Relaxed crystal structures

Sr2Cu3As4 (P-4m2), relaxed in r2SCAN:
{"group": "P-4m2", "cell": {"a": 4.242, "c": 10.094}, "sites": [["Sr", "2g", 0, 0.5, 0.2646], ["Cu", "1a", 0, 0, 0], ["Cu", "1b", 0.5, 0.5, 0], ["Cu", "1c", 0.5, 0.5, 0.5], ["As", "2g", 0, 0.5, 0.6218], ["As", "2g", 0, 0.5, 0.8721]]}

Ba3Sr2As4 (Cmc21), relaxed in r2SCAN:
{"group": "Cmc2_1", "cell": {"a": 16.69, "b": 8.468, "c": 8.469}, "sites": [["Ba", "4a", 0, 0.7356, 0], ["Ba", "8b", 0.1467, 0.9293, 0.3262], ["Sr", "8b", 0.1486, 0.5951, 0.6483], ["As", "4a", 0, 0.1426, 0.1069], ["As", "4a", 0, 0.3528, 0.8961], ["As", "8b", 0.1986, 0.728, 0.0003]]}

Ba3In2As4 (C2/c), relaxed in r2SCAN:
{"group": "C2/c", "cell": {"a": 14.412, "b": 11.208, "c": 7.278, "beta": 89.87}, "sites": [["Ba", "8f", 0.1239, 0.1285, 0.543], ["Ba", "4e", 0, 0.4013, 0.25], ["In", "8f", 0.2962, 0.1229, 0.0839], ["As", "8f", 0.1147, 0.1738, 0.0273], ["As", "8f", 0.3432, 0.0867, 0.4333]]}

Ba2La3As4 (R-3m), relaxed in r2SCAN:
{"group": "R-3m", "cell": {"a": 4.471, "c": 57.057}, "sites": [["La", "3a", 0, 0, 0], ["La", "6c", 0, 0, 0.3949], ["Ba", "6c", 0, 0, 0.7912], ["As", "6c", 0, 0, 0.6976], ["As", "6c", 0, 0, 0.0926]]}

Ba2La3As4 (P-3m1), relaxed in r2SCAN:
{"group": "P-3m1", "cell": {"a": 4.47, "c": 19.052}, "sites": [["La", "1a", 0, 0, 0], ["La", "2d", "1/3", "2/3", 0.1843], ["Ba", "2d", "1/3", "2/3", 0.6272], ["As", "2d", "1/3", "2/3", 0.9074], ["As", "2c", 0, 0, 0.2775]]}

Ba2Ac3As4 (R-3m), relaxed in r2SCAN:
{"group": "R-3m", "cell": {"a": 4.602, "c": 58.307}, "sites": [["Ac", "3a", 0, 0, 0], ["Ac", "6c", 0, 0, 0.3964], ["Ba", "6c", 0, 0, 0.7919], ["As", "6c", 0, 0, 0.6983], ["As", "6c", 0, 0, 0.095]]}

Ba3La2As4 (P63/mcm), relaxed in r2SCAN:
{"group": "P6_3/mcm", "cell": {"a": 9.314, "c": 8.108}, "sites": [["La", "4d", "1/3", "2/3", 0], ["Ba", "6g", 0.2404, 0, 0.25], ["As", "6g", 0.5794, 0, 0.25], ["As", "2b", 0, 0, 0]]}

Ba3Cd2As4 (C2/m), relaxed in r2SCAN:
{"group": "C2/m", "cell": {"a": 17.881, "b": 4.623, "c": 7.349, "beta": 117.2}, "sites": [["Ba", "2d", 0, 0.5, 0.5], ["Ba", "4i", 0.6423, 0, 0.207], ["Cd", "4i", 0.1692, 0, 0.868], ["As", "4i", 0.006, 0, 0.838], ["As", "4i", 0.707, 0, 0.7246]]}

Ba2Ac3As4 (P-3m1), relaxed in r2SCAN:
{"group": "P-3m1", "cell": {"a": 4.602, "c": 19.471}, "sites": [["Ac", "1a", 0, 0, 0], ["Ac", "2d", "1/3", "2/3", 0.1889], ["Ba", "2d", "1/3", "2/3", 0.6249], ["As", "2d", "1/3", "2/3", 0.9052], ["As", "2c", 0, 0, 0.2846]]}

Ba2Ac3As4 (C2/m), relaxed in r2SCAN:
{"group": "C2/m", "cell": {"a": 15.245, "b": 4.586, "c": 11.397, "beta": 119.07}, "sites": [["Ba", "4i", 0.3935, 0, 0.105], ["Ac", "4i", 0.2087, 0, 0.3149], ["Ac", "2c", 0, 0, 0.5], ["As", "4i", 0.7965, 0, 0.2115], ["As", "4i", 0.6018, 0, 0.4019]]}
